Relaxed surfaces of AlSbZnSe (Pmn21)

Miller indices refer to the conventional cell with roughly a = 4.2 Å, b = 8.2 Å, c = 5.9 Å. A slab's termination, or an adsorbate's site, needn't be the most stable one. Unless it was free, the lattice is the bulk crystal's, which may come from another functional.

A (010) slab (4 Al, 4 Sb, 4 Se and 4 Zn atoms), relaxed in r2SCAN+rVV10:
16
Lattice="4.2102 0 0 0 5.8667 0 0 0 29.0322" pbc="T T F"
Se 0 1.294 7.061
Zn 2.105 2.418 7.674
Al 0 0.092 9.152
Sb 2.105 4.415 9.271
Sb 0 1.451 11.442
Al 2.105 3.015 11.522
Zn 0 5.714 13.473
Se 2.105 4.316 13.585
Se 0 1.382 15.447
Zn 2.105 2.781 15.559
Al 0 0.081 17.511
Sb 2.105 4.385 17.591
Sb 0 1.481 19.761
Al 2.105 3.026 19.88
Zn 0 5.351 21.358
Se 2.105 4.228 21.971
